Relaxed structures from a DFT study of S substituting for Al at the Σ3 (112)[1-10] symmetric tilt grain boundary in CsCl-type IrAl

They can include metastable forms and reference structures, such as a clean host or a free molecule. Learned potentials proposed many of the starting structures, and made any amorphous part.

A periodic cell (Al79Ir80S), relaxed in r2SCAN with the first 24 atoms held:
160
Lattice="8.4672 5.1851 0 -8.4672 5.1851 0 0 0 24.7844" pbc="T T T"
Ir -2.117 1.778 0
Ir 2.117 1.778 0
Al -6.35 4.373 0
Al -2.117 4.373 0
Al 2.117 4.373 0
Al 6.35 4.373 0
Ir -2.117 6.963 0
Ir 2.117 6.963 0
Al 0 0.901 1.334
Al -4.234 6.087 1.334
Al 0 6.087 1.334
Al 4.234 6.087 1.334
Ir -4.233 3.48 1.367
Ir 0 3.48 1.367
Ir 4.233 3.48 1.367
Ir 0 8.665 1.367
Al 0 0.901 23.45
Ir -4.233 3.48 23.418
Ir 0 3.48 23.418
Ir 4.233 3.48 23.418
Al -4.234 6.087 23.45
Al 0 6.087 23.45
Al 4.234 6.087 23.45
Ir 0 8.665 23.418
Al -2.117 2.597 2.492
Al 2.117 2.598 2.497
Ir -6.352 5.198 2.521
Ir -2.117 5.199 2.52
Ir 2.116 5.197 2.522
Ir 6.349 5.196 2.522
Al -2.119 7.783 2.497
Al 2.117 7.782 2.492
Al -4.235 4.327 3.741
Al 0 4.325 3.746
Al -0.004 9.51 3.747
Ir -0.003 1.728 3.773
Al 4.232 4.325 3.751
Ir -4.235 6.916 3.779
Ir 0 6.914 3.773
Ir 4.233 6.914 3.771
Ir -2.119 3.453 4.966
Ir 2.116 3.451 4.979
Al -6.354 6.042 4.965
Al -2.115 6.042 4.965
Al 2.118 6.04 4.966
Al 6.347 6.04 4.966
Ir -2.119 8.636 4.979
Ir 2.116 8.639 4.966
Al -0.006 2.577 6.192
Ir -4.235 5.174 6.183
Ir 0.003 5.169 6.191
Ir 4.233 5.179 6.195
Al -4.235 7.774 6.218
Al 0.004 7.762 6.192
Al 4.233 7.763 6.19
Ir -0.006 10.355 6.191
Ir -2.126 1.711 7.401
Ir 2.102 1.703 7.408
Al -6.351 4.303 7.416
Al -2.119 4.303 7.416
Al 2.12 4.305 7.435
Al 6.344 4.305 7.436
Ir -2.105 6.887 7.409
Ir 2.124 6.897 7.398
Ir -4.234 3.429 8.591
Ir -0.016 3.426 8.601
Ir 4.232 3.416 8.6
Al -4.235 6.015 8.613
Ir 0.012 8.61 8.6
Al -0.019 0.83 8.651
Al 0.017 6.015 8.65
Al 4.233 5.99 8.693
Al -2.124 2.564 9.893
Al 2.097 2.593 9.876
Ir -6.345 5.147 9.851
Ir -2.125 5.152 9.853
Ir 2.081 5.169 9.856
Ir 6.385 5.165 9.86
Al 2.122 7.749 9.891
Al -2.103 7.772 9.882
Ir 0 1.708 11.022
Al -4.234 4.252 11.047
Al -0.034 4.295 11.044
Ir -4.249 6.874 10.974
Ir -0.002 6.891 11.021
Ir 4.232 6.933 11.021
Al 0.038 9.48 11.044
S 4.263 3.923 11.571
Ir -2.122 3.418 12.397
Ir 1.913 3.376 12.402
Al -6.348 5.982 12.39
Al -2.12 5.985 12.388
Al 2.099 6.005 12.373
Al 6.372 6.01 12.377
Ir -1.9 8.565 12.408
Ir 2.12 8.601 12.396
Al -4.231 4.3 13.719
Al -0.023 4.309 13.73
Ir 4.236 6.896 13.741
Al 0.031 9.495 13.732
Ir -0.011 1.718 13.766
Al 4.236 4.342 13.8
Ir -4.228 6.89 13.778
Ir 0.018 6.903 13.767
Al -2.122 2.59 14.887
Al 2.114 2.594 14.884
Ir -6.352 5.175 14.926
Ir -2.109 5.176 14.926
Ir 2.116 5.175 14.917
Ir 6.356 5.177 14.918
Al -2.107 7.78 14.886
Al 2.127 7.773 14.887
Al 0.001 0.866 16.143
Al -4.23 6.046 16.141
Al 0.005 6.05 16.142
Al 4.236 6.057 16.141
Ir -4.232 3.461 16.169
Ir 0.002 3.459 16.178
Ir 4.236 3.457 16.172
Ir 0.003 8.644 16.179
Ir -2.115 1.735 17.377
Ir 2.121 1.732 17.371
Al -6.349 4.328 17.363
Al -2.114 4.328 17.362
Al 2.118 4.33 17.358
Al 6.353 4.33 17.359
Ir -2.116 6.917 17.372
Ir 2.119 6.919 17.377
Ir 0.002 0.008 18.592
Al -4.232 2.6 18.59
Al 0.002 2.6 18.591
Al 4.235 2.599 18.592
Ir -4.232 5.191 18.591
Ir 0.001 5.193 18.592
Ir 4.235 5.19 18.589
Al 0.001 7.785 18.591
Ir -2.116 3.468 19.812
Ir 2.118 3.467 19.808
Al -6.349 6.056 19.819
Al -2.115 6.056 19.82
Al 2.118 6.056 19.82
Al 6.351 6.057 19.82
Ir -2.116 8.652 19.808
Ir 2.118 8.653 19.811
Ir 0.001 1.74 21.009
Al -4.233 4.335 21.041
Al 0 4.336 21.041
Al 4.234 4.335 21.04
Ir -4.233 6.925 21.008
Ir 0 6.925 21.009
Ir 4.234 6.924 21.008
Al 0 9.521 21.041
Al -2.116 2.604 22.291
Al 2.117 2.604 22.291
Ir -6.35 5.204 22.262
Ir -2.117 5.204 22.263
Ir 2.117 5.204 22.262
Ir 6.351 5.204 22.262
Al -2.117 7.788 22.291
Al 2.117 7.789 22.291

A periodic cell (Al79Ir80S), relaxed in r2SCAN with the first 24 atoms held:
160
Lattice="8.4672 5.1851 0 -8.4672 5.1851 0 0 0 24.7844" pbc="T T T"
Ir -2.117 1.778 0
Ir 2.117 1.778 0
Al -6.35 4.373 0
Al -2.117 4.373 0
Al 2.117 4.373 0
Al 6.35 4.373 0
Ir -2.117 6.963 0
Ir 2.117 6.963 0
Al 0 0.901 1.334
Al -4.234 6.087 1.334
Al 0 6.087 1.334
Al 4.234 6.087 1.334
Ir -4.233 3.48 1.367
Ir 0 3.48 1.367
Ir 4.233 3.48 1.367
Ir 0 8.665 1.367
Al 0 0.901 23.45
Ir -4.233 3.48 23.418
Ir 0 3.48 23.418
Ir 4.233 3.48 23.418
Al -4.234 6.087 23.45
Al 0 6.087 23.45
Al 4.234 6.087 23.45
Ir 0 8.665 23.418
Al -2.117 2.594 2.492
Al 2.118 2.592 2.495
Ir -6.353 5.191 2.518
Ir -2.118 5.193 2.522
Ir 2.118 5.191 2.519
Ir 6.35 5.194 2.517
Al -2.117 7.778 2.501
Al 2.115 7.777 2.495
Al -4.238 4.317 3.741
Al 0.002 4.317 3.742
Al 4.236 4.317 3.748
Al -0.004 9.502 3.748
Ir -0.002 1.723 3.766
Ir -4.235 6.904 3.772
Ir -0.001 6.904 3.772
Ir 4.234 6.908 3.766
Ir -2.118 3.442 4.965
Ir 2.122 3.435 4.969
Al -6.36 6.026 4.963
Al -2.118 6.036 4.978
Al 2.124 6.025 4.963
Al 6.35 6.029 4.966
Ir -2.118 8.634 4.969
Ir 2.109 8.62 4.968
Al -0.002 2.564 6.189
Ir -4.252 5.145 6.174
Ir 0.016 5.146 6.175
Ir 4.247 5.162 6.182
Al 4.234 7.748 6.189
Al -4.23 7.752 6.199
Al -0.005 7.752 6.199
Ir -0.015 10.347 6.182
Ir -2.117 1.698 7.399
Ir 2.1 1.684 7.397
Al -6.374 4.284 7.429
Al -2.117 4.289 7.41
Al 2.138 4.284 7.429
Ir -2.118 6.864 7.366
Ir 2.132 6.868 7.397
Al 6.35 4.257 7.494
Ir -4.243 3.416 8.601
Ir 0.008 3.416 8.602
Ir 4.197 3.419 8.598
Al -4.229 6.009 8.58
Al -0.006 6.011 8.584
Ir 0.034 8.603 8.598
Al -0.013 0.814 8.652
Al 4.245 5.998 8.652
Ir -2.116 5.11 9.822
Al -2.118 2.567 9.896
Al 2.114 2.565 9.894
Ir -6.377 5.144 9.859
Ir 2.139 5.147 9.862
Ir 6.349 5.232 9.905
Al 2.117 7.75 9.893
S -2.126 7.613 10.604
Ir -4.27 6.777 10.927
Ir 0.029 6.785 10.935
Ir 0.017 1.714 11.041
Al -4.244 4.253 11.048
Al 0.004 4.256 11.049
Ir 4.215 6.897 11.042
Al 0.015 9.453 11.049
Al 4.216 4.263 11.052
Ir -2.126 3.441 12.405
Ir 2.081 3.438 12.405
Al -6.307 6.024 12.383
Al 2.074 6.024 12.384
Al 6.351 6.089 12.418
Ir 2.135 8.622 12.404
Al -2.119 5.995 12.488
Ir -2.117 8.807 12.55
Al -4.243 4.337 13.725
Al 0.007 4.336 13.726
Al 4.217 4.342 13.741
Al 0.017 9.528 13.74
Ir 0.012 1.751 13.769
Ir -4.205 6.941 13.774
Ir -0.026 6.939 13.774
Ir 4.224 6.935 13.769
Al -2.116 2.617 14.898
Al 2.129 2.612 14.886
Ir -6.357 5.199 14.924
Ir -2.116 5.191 14.946
Ir 2.126 5.199 14.925
Al -2.115 7.815 14.915
Al 2.106 7.797 14.887
Ir 6.352 5.23 14.97
Al 0.002 0.89 16.15
Al -4.236 6.073 16.136
Al 0.006 6.072 16.137
Ir -4.236 3.481 16.179
Ir 0.004 3.481 16.179
Ir 4.237 3.483 16.189
Al 4.234 6.075 16.15
Ir -0.001 8.667 16.189
Ir -2.116 1.76 17.394
Ir 2.119 1.751 17.378
Al -6.35 4.347 17.361
Al -2.116 4.344 17.373
Al 2.118 4.347 17.362
Al 6.351 4.351 17.374
Ir -2.116 6.933 17.384
Ir 2.117 6.936 17.379
Ir 0.002 0.023 18.601
Al -4.233 2.617 18.594
Al 0.001 2.617 18.595
Al 4.235 2.614 18.595
Ir -4.235 5.208 18.596
Ir 0.002 5.207 18.596
Ir 4.233 5.208 18.601
Al 0 7.799 18.594
Ir -2.117 3.481 19.819
Ir 2.117 3.479 19.813
Al -6.349 6.068 19.822
Al -2.116 6.067 19.824
Al 2.117 6.068 19.822
Al 6.351 6.07 19.825
Ir -2.117 8.664 19.816
Ir 2.117 8.664 19.813
Ir 0.001 1.748 21.013
Al -4.234 4.344 21.042
Al 0 4.344 21.042
Al 4.233 4.344 21.043
Ir -4.234 6.933 21.012
Ir 0.001 6.933 21.012
Ir 4.233 6.934 21.013
Al 0 9.529 21.043
Al -2.116 2.608 22.293
Al 2.117 2.608 22.292
Ir -6.35 5.207 22.264
Ir -2.116 5.209 22.265
Ir 2.117 5.208 22.264
Ir 6.35 5.208 22.265
Al -2.117 7.793 22.293
Al 2.117 7.793 22.293

A periodic cell (Al79Ir80S), relaxed in r2SCAN with the first 24 atoms held:
160
Lattice="8.4672 5.1851 0 -8.4672 5.1851 0 0 0 24.7844" pbc="T T T"
Ir -2.117 1.778 0
Ir 2.117 1.778 0
Al -6.35 4.373 0
Al -2.117 4.373 0
Al 2.117 4.373 0
Al 6.35 4.373 0
Ir -2.117 6.963 0
Ir 2.117 6.963 0
Al 0 0.901 1.334
Al -4.234 6.087 1.334
Al 0 6.087 1.334
Al 4.234 6.087 1.334
Ir -4.233 3.48 1.367
Ir 0 3.48 1.367
Ir 4.233 3.48 1.367
Ir 0 8.665 1.367
Al 0 0.901 23.45
Ir -4.233 3.48 23.418
Ir 0 3.48 23.418
Ir 4.233 3.48 23.418
Al -4.234 6.087 23.45
Al 0 6.087 23.45
Al 4.234 6.087 23.45
Ir 0 8.665 23.418
Al -2.117 2.602 2.491
Al 2.117 2.601 2.491
Ir -6.351 5.201 2.519
Ir -2.118 5.202 2.519
Ir 2.117 5.201 2.519
Ir 6.35 5.204 2.516
Al -2.117 7.787 2.49
Al 2.117 7.786 2.492
Al -4.235 4.332 3.743
Al -0.001 4.331 3.739
Al 4.233 4.334 3.741
Al 0 9.517 3.741
Ir 0 1.735 3.771
Ir -4.235 6.921 3.77
Ir 0 6.92 3.771
Ir 4.233 6.922 3.772
Ir -2.117 3.461 4.969
Ir 2.116 3.461 4.968
Al -6.35 6.049 4.962
Al -2.12 6.053 4.957
Al 2.117 6.051 4.962
Al 6.35 6.051 4.96
Ir 2.116 8.645 4.97
Ir -2.117 8.654 4.957
Al -4.234 2.593 6.194
Al 0.001 2.588 6.186
Al 4.232 2.594 6.184
Ir -4.236 5.184 6.187
Ir -0.001 5.18 6.179
Ir 4.233 5.186 6.185
Al 0 7.779 6.187
Ir 0 10.369 6.184
Ir -2.115 1.722 7.402
Ir 2.12 1.722 7.404
Al -6.35 4.316 7.423
Al -2.123 4.32 7.413
Al 2.117 4.318 7.417
Al 6.352 4.32 7.415
Ir -2.119 6.927 7.377
Ir 2.117 6.905 7.405
Al 0.005 0.843 8.638
Ir -4.243 3.437 8.607
Ir 0.008 3.432 8.597
Ir 4.233 3.451 8.595
Al -4.241 6.037 8.641
Al 0 6.027 8.599
Al 4.235 6.035 8.641
Ir 0.002 8.638 8.595
Ir -2.139 5.153 9.771
Ir 6.355 5.163 9.85
Al -2.12 2.574 9.887
Al 2.141 2.562 9.9
Ir -6.354 5.155 9.858
Ir 2.119 5.159 9.856
Al -2.176 7.767 9.889
Al 2.102 7.762 9.919
Ir -0.079 6.895 10.911
Ir 0.003 1.682 11.016
Al 0.063 4.198 11.013
Ir -4.258 6.887 11.035
Ir 4.218 6.877 11.015
Al -4.208 4.311 11.068
Al 4.236 4.281 11.055
Al 0.021 9.428 11.056
Ir -2.244 3.203 12.394
Ir 2.114 3.422 12.393
S -1.316 5.565 12.395
Al 6.352 5.911 12.393
Al -6.358 5.995 12.393
Al 2.136 6.025 12.394
Ir -2.129 8.596 12.393
Ir 2.232 8.625 12.393
Al -4.209 4.31 13.718
Al 4.236 4.28 13.731
Al 0.022 9.429 13.73
Ir 0.005 1.682 13.77
Al 0.065 4.197 13.773
Ir -4.256 6.887 13.751
Ir 4.219 6.876 13.771
Ir -0.076 6.896 13.875
Al -2.118 2.573 14.899
Al 2.143 2.561 14.885
Ir -6.353 5.155 14.928
Ir 2.119 5.159 14.93
Ir 6.356 5.162 14.936
Al -2.174 7.767 14.897
Al 2.104 7.762 14.868
Ir -2.138 5.154 15.012
Al 0.006 0.843 16.148
Al -4.24 6.037 16.144
Al 4.236 6.035 16.145
Ir -4.242 3.437 16.178
Ir 0.009 3.433 16.188
Ir 4.233 3.45 16.191
Al 0.001 6.027 16.186
Ir 0.003 8.638 16.191
Ir -2.114 1.721 17.383
Ir 2.12 1.721 17.382
Al -6.349 4.316 17.362
Al -2.122 4.32 17.371
Al 2.118 4.318 17.368
Al 6.353 4.319 17.37
Ir -2.118 6.926 17.408
Ir 2.117 6.905 17.38
Al -4.233 2.592 18.591
Al 0.002 2.587 18.599
Al 4.233 2.593 18.601
Ir -4.235 5.184 18.598
Ir 0 5.18 18.606
Ir 4.234 5.186 18.6
Al 0.001 7.778 18.598
Ir 0.001 10.368 18.601
Ir -2.116 3.46 19.815
Ir 2.117 3.46 19.817
Al -6.35 6.048 19.823
Al 2.118 6.05 19.823
Al -2.119 6.051 19.827
Al 6.351 6.05 19.825
Ir 2.117 8.644 19.815
Ir -2.117 8.652 19.827
Ir 0.001 1.735 21.014
Al -4.234 4.331 21.041
Al 0 4.33 21.046
Al 4.233 4.333 21.044
Ir -4.235 6.92 21.015
Ir 0.001 6.919 21.014
Ir 4.234 6.921 21.012
Al 0 9.516 21.044
Al -2.117 2.601 22.293
Al 2.117 2.6 22.294
Ir -6.35 5.2 22.265
Ir -2.117 5.201 22.265
Ir 2.117 5.201 22.265
Ir 6.351 5.203 22.268
Al -2.117 7.786 22.294
Al 2.117 7.785 22.293

A periodic cell (Al79Ir80S), relaxed in r2SCAN with the first 24 atoms held:
160
Lattice="8.4672 5.1851 0 -8.4672 5.1851 0 0 0 24.7844" pbc="T T T"
Ir -2.117 1.778 0
Ir 2.117 1.778 0
Al -6.35 4.373 0
Al -2.117 4.373 0
Al 2.117 4.373 0
Al 6.35 4.373 0
Ir -2.117 6.963 0
Ir 2.117 6.963 0
Al 0 0.901 1.334
Al -4.234 6.087 1.334
Al 0 6.087 1.334
Al 4.234 6.087 1.334
Ir -4.233 3.48 1.367
Ir 0 3.48 1.367
Ir 4.233 3.48 1.367
Ir 0 8.665 1.367
Al 0 0.901 23.45
Ir -4.233 3.48 23.418
Ir 0 3.48 23.418
Ir 4.233 3.48 23.418
Al -4.234 6.087 23.45
Al 0 6.087 23.45
Al 4.234 6.087 23.45
Ir 0 8.665 23.418
Al -2.121 2.604 2.491
Al 2.113 2.604 2.494
Ir -6.357 5.204 2.519
Ir -2.121 5.205 2.517
Ir 2.111 5.204 2.519
Ir 6.345 5.203 2.52
Al -2.123 7.788 2.492
Al 2.113 7.789 2.493
Al -4.244 4.338 3.74
Al -0.009 4.337 3.744
Al 4.221 4.336 3.745
Al -0.011 9.521 3.744
Ir -0.01 1.738 3.772
Ir -4.245 6.926 3.775
Ir -0.01 6.925 3.772
Ir 4.223 6.926 3.77
Ir -2.132 3.473 4.96
Ir 2.101 3.466 4.974
Al -6.366 6.058 4.965
Al -2.13 6.056 4.96
Al 2.103 6.057 4.961
Al 6.336 6.058 4.961
Ir -2.133 8.65 4.969
Ir 2.102 8.656 4.967
Al -4.249 2.602 6.188
Al -0.02 2.599 6.189
Al 4.211 2.603 6.206
Ir -4.253 5.195 6.183
Ir -0.015 5.19 6.191
Ir 4.214 5.199 6.183
Ir 8.447 5.188 6.189
Al -0.02 7.786 6.192
Ir -2.13 1.745 7.385
Ir 2.079 1.724 7.409
Al -6.376 4.329 7.426
Al -2.138 4.327 7.414
Al 2.092 4.332 7.427
Al 6.322 4.325 7.402
Ir -2.127 6.907 7.403
Ir 2.093 6.93 7.392
Ir -0.033 3.449 8.605
Ir -4.255 3.464 8.592
Ir 4.184 3.458 8.57
Al -4.267 6.042 8.617
Al 4.162 6.057 8.645
Ir -0.032 8.637 8.614
Al -0.046 0.849 8.657
Al 0.007 6.037 8.66
Ir 6.226 5.201 9.784
Al -2.131 2.599 9.887
Al 2.059 2.636 9.891
Ir -6.39 5.158 9.864
Ir -2.137 5.18 9.856
Ir 2.074 5.199 9.858
Al -2.091 7.735 9.86
Al 2.099 7.775 9.906
Ir -4.335 6.956 10.926
Ir -0.036 1.704 11.032
Al -4.253 4.311 11.05
Ir -0.027 6.918 11.043
Ir 4.233 6.965 11.003
Al -0.024 4.312 11.061
Al -0.022 9.492 11.082
S 4.893 3.957 11.281
Ir -2.121 3.412 12.401
Ir 1.935 3.361 12.421
Al -6.31 5.988 12.396
Al -2.126 5.984 12.394
Al 2.135 5.961 12.361
Al 6.412 5.999 12.427
Ir 2.135 8.587 12.404
Ir -1.831 8.519 12.676
Al 4.241 4.251 13.635
Al -4.215 4.266 13.722
Al 0.003 4.298 13.735
Ir 4.271 6.844 13.725
Ir 0.015 1.7 13.781
Ir -4.179 6.869 13.764
Ir 0.08 6.873 13.803
Al 0.106 9.494 13.779
Al -2.104 2.557 14.894
Al 2.158 2.562 14.878
Ir -2.086 5.139 14.939
Ir 2.167 5.129 14.915
Ir -6.317 5.152 14.941
Al 2.168 7.736 14.891
Ir 6.37 5.153 14.951
Al -2.08 7.725 14.98
Al -4.206 6.026 16.14
Al 0.044 6.009 16.148
Al 4.262 6.017 16.129
Al 0.017 0.834 16.151
Ir -4.209 3.427 16.17
Ir 0.027 3.425 16.18
Ir 4.262 3.432 16.172
Ir 0.036 8.613 16.206
Ir -2.098 1.711 17.386
Ir 2.14 1.708 17.375
Al -6.325 4.304 17.37
Al -2.091 4.299 17.366
Al 2.143 4.302 17.355
Al 6.372 4.305 17.369
Ir -2.092 6.883 17.395
Ir 2.148 6.888 17.379
Al 0.019 2.579 18.593
Ir -4.215 5.17 18.594
Ir 0.022 5.169 18.597
Ir 4.252 5.171 18.595
Al -4.216 7.767 18.586
Al 0.023 7.761 18.601
Al 4.253 7.764 18.593
Ir 0.019 10.358 18.602
Ir 2.132 3.45 19.809
Ir -2.103 3.451 19.815
Al -6.336 6.041 19.82
Al -2.102 6.036 19.831
Al 2.133 6.038 19.821
Al 6.363 6.039 19.823
Ir -2.103 8.634 19.814
Ir 2.133 8.635 19.814
Ir 0.01 1.728 21.012
Al -4.224 4.325 21.041
Al 0.011 4.323 21.041
Al 4.242 4.324 21.04
Ir -4.224 6.913 21.01
Ir 0.011 6.912 21.013
Ir 4.243 6.913 21.012
Al 0.009 9.509 21.042
Al -2.112 2.596 22.293
Al 2.121 2.597 22.291
Ir -6.345 5.197 22.263
Ir -2.112 5.196 22.265
Ir 2.123 5.196 22.263
Ir 6.354 5.197 22.264
Al -2.113 7.782 22.293
Al 2.122 7.782 22.293

A slab (Al79Ir80S), relaxed in r2SCAN with the first 24 atoms held:
160
Lattice="8.4672 5.1851 0 -8.4672 5.1851 0 0 0 36.31" pbc="T T F"
Al -0.002 0.932 17.431
Ir -4.236 3.514 17.407
Ir -0.002 3.514 17.407
Ir 4.231 3.514 17.407
Al -4.236 6.117 17.431
Al -0.002 6.117 17.431
Al 4.231 6.117 17.431
Ir -0.002 8.699 17.407
Ir -2.119 1.817 18.763
Ir 2.114 1.817 18.763
Al -6.353 4.407 18.77
Al -2.119 4.407 18.77
Al 2.114 4.407 18.77
Al 6.348 4.407 18.77
Ir -2.119 7.002 18.763
Ir 2.114 7.002 18.763
Al -0.002 0.924 20.101
Ir -4.236 3.503 20.126
Ir -0.002 3.503 20.126
Ir 4.231 3.503 20.126
Al -4.236 6.109 20.101
Al -0.002 6.109 20.101
Al 4.231 6.109 20.101
Ir -0.002 8.688 20.126
S -4.239 4.704 6.182
Al 2.123 6.045 6.538
Al 6.337 6.044 6.541
Al -6.467 6.095 6.543
Al -2.005 6.096 6.543
Ir -2.321 3.51 6.721
Ir 2.094 3.455 6.652
Ir -2.102 8.64 6.652
Ir 2.311 8.691 6.72
Al -0.05 4.333 7.469
Al 4.229 4.292 7.53
Al 0.041 9.519 7.47
Ir -0.074 1.75 7.689
Ir -4.237 6.721 7.677
Ir 0.068 6.934 7.691
Ir 4.229 6.862 7.703
Al 2.114 2.598 8.909
Al -2.124 7.782 8.908
Al -2.159 2.613 8.953
Ir -6.374 5.207 8.979
Ir -2.103 5.207 8.98
Ir 2.101 5.192 8.974
Ir 6.356 5.192 8.975
Al 2.15 7.798 8.954
Al 0.002 0.889 10.071
Ir 4.229 3.461 10.117
Al -4.238 6.035 10.07
Al -0.011 6.074 10.072
Al 4.229 6.061 10.076
Ir -4.239 3.476 10.197
Ir -0.003 3.482 10.162
Ir -0.007 8.667 10.161
Al 2.112 4.336 11.346
Al 6.347 4.336 11.347
Ir -2.116 1.738 11.383
Ir 2.115 1.751 11.377
Al -6.357 4.343 11.352
Al -2.119 4.342 11.352
Ir -2.125 6.935 11.377
Ir 2.106 6.924 11.384
Al -4.237 2.626 12.549
Al 4.23 2.621 12.548
Ir -0.002 0.033 12.588
Al -0.002 2.624 12.553
Ir -4.239 5.225 12.596
Ir -0.007 5.218 12.589
Ir 4.229 5.208 12.576
Al -0.006 7.809 12.553
Ir -2.122 3.489 13.801
Ir 2.114 3.491 13.8
Al -6.354 6.081 13.801
Al -2.121 6.081 13.801
Al 2.113 6.078 13.802
Al 6.347 6.078 13.802
Ir -2.122 8.676 13.8
Ir 2.114 8.675 13.801
Ir -0.003 1.771 15
Al -4.237 4.364 15.018
Al -0.005 4.364 15.017
Al 4.23 4.363 15.016
Ir -4.237 6.958 15.003
Ir -0.004 6.956 15
Ir 4.23 6.953 14.995
Al -0.003 9.549 15.017
Ir -6.353 5.231 16.25
Ir -2.12 5.232 16.25
Ir 2.114 5.231 16.248
Ir 6.347 5.231 16.248
Al -2.12 2.633 16.27
Al 2.114 2.633 16.27
Al -2.12 7.819 16.271
Al 2.114 7.818 16.269
Al -2.119 2.626 21.268
Al 2.114 2.626 21.269
Ir -6.353 5.227 21.279
Ir -2.12 5.227 21.279
Ir 2.114 5.228 21.279
Ir 6.348 5.227 21.279
Al -2.12 7.811 21.268
Al 2.114 7.811 21.269
Ir -0.004 1.753 22.534
Al -4.237 4.349 22.512
Al -0.003 4.349 22.512
Al 4.23 4.35 22.512
Ir -4.237 6.938 22.534
Ir -0.003 6.939 22.534
Ir 4.23 6.939 22.534
Al -0.004 9.535 22.512
Ir -2.121 3.486 23.723
Ir 2.112 3.487 23.723
Al -6.354 6.069 23.748
Al -2.12 6.069 23.748
Al 2.113 6.069 23.748
Al 6.347 6.069 23.748
Ir -2.121 8.672 23.723
Ir 2.112 8.671 23.723
Ir -4.238 5.186 24.945
Ir -0.004 5.186 24.944
Ir 4.229 5.186 24.944
Ir 8.463 5.186 24.945
Al -4.237 2.599 24.966
Al -0.003 2.599 24.966
Al 4.23 2.599 24.966
Al -0.003 7.784 24.966
Ir -2.121 1.741 26.157
Ir 2.113 1.741 26.157
Al -6.354 4.328 26.24
Al -2.12 4.328 26.24
Al 2.113 4.328 26.24
Al 6.347 4.328 26.24
Ir -2.121 6.926 26.157
Ir 2.113 6.926 26.157
Al -0.003 0.839 27.388
Ir -4.237 3.436 27.351
Ir -0.004 3.436 27.351
Ir 4.23 3.436 27.351
Al -4.236 6.024 27.388
Al -0.003 6.024 27.388
Al 4.231 6.024 27.388
Ir -0.004 8.621 27.351
Ir -6.35 5.107 28.639
Ir -2.116 5.107 28.639
Ir 2.117 5.107 28.639
Ir 6.351 5.107 28.639
Al -2.119 2.563 28.804
Al 2.115 2.563 28.804
Al -2.119 7.748 28.804
Al 2.115 7.748 28.804
Ir -0.001 1.633 29.66
Ir -4.234 6.818 29.66
Ir -0.001 6.818 29.66
Ir 4.233 6.818 29.66
Al -4.233 4.229 29.813
Al 0.001 4.229 29.813
Al 4.234 4.229 29.813
Al 0.001 9.414 29.813
